Relaxed surfaces of ZrPdAg (I4mm)

Miller indices refer to the conventional cell with roughly a = 3.5 Å, c = 8.8 Å. A slab's termination, or an adsorbate's site, needn't be the most stable one. Unless it was free, the lattice is the bulk crystal's, which may come from another functional.

A (110) slab (3 Ag, 3 Pd and 3 Zr atoms), relaxed in RPBE:
9
Lattice="5.0294 0 0 -2.5147 4.4586 0 0 0 20.0294" pbc="T T F"
Ag 2.515 1.537 7.451
Zr 2.515 4.44 7.559
Pd 0 3.096 7.668
Zr 2.515 0.028 10.015
Ag 0 1.545 10.015
Pd 2.515 3.136 10.015
Pd 0 3.096 12.362
Zr 2.515 4.44 12.47
Ag 2.515 1.537 12.579

A (110) slab with H added as an adsorbate (3 Ag, 1 H, 3 Pd and 3 Zr atoms), relaxed in RPBE with the first 6 atoms held:
10
Lattice="5.0294 0 0 -2.5147 4.4586 0 0 0 20.0294" pbc="T T F"
Ag 2.515 1.537 6.201
Zr 2.515 4.44 6.309
Pd 0 3.096 6.418
Zr 2.515 0.028 8.765
Ag 0 1.545 8.765
Pd 2.515 3.136 8.765
Pd 0 3.045 11.19
Zr 2.515 4.445 11.232
Ag 2.515 1.49 11.316
H 0 1.699 12.375

A (110) slab with H added as an adsorbate (3 Ag, 1 H, 3 Pd and 3 Zr atoms), relaxed in RPBE with the first 6 atoms held:
10
Lattice="5.0294 0 0 -2.5147 4.4586 0 0 0 20.0294" pbc="T T F"
Ag 2.515 1.537 6.201
Zr 2.515 4.44 6.309
Pd 0 3.096 6.418
Zr 2.515 0.028 8.765
Ag 0 1.545 8.765
Pd 2.515 3.136 8.765
Pd -0.063 3.056 11.175
Zr 2.421 4.45 11.223
Ag 2.426 1.496 11.357
H -0.586 1.714 12.281

A (110) slab with H added as an adsorbate (3 Ag, 1 H, 3 Pd and 3 Zr atoms), relaxed in RPBE with the first 6 atoms held:
10
Lattice="5.0294 0 0 -2.5147 4.4586 0 0 0 20.0294" pbc="T T F"
Ag 2.515 1.537 6.201
Zr 2.515 4.44 6.309
Pd 0 3.096 6.418
Zr 2.515 0.028 8.765
Ag 0 1.545 8.765
Pd 2.515 3.136 8.765
Pd 0 3.125 11.089
Zr 2.515 4.445 11.245
Ag 2.515 1.534 11.338
H 2.515 2.936 12.569
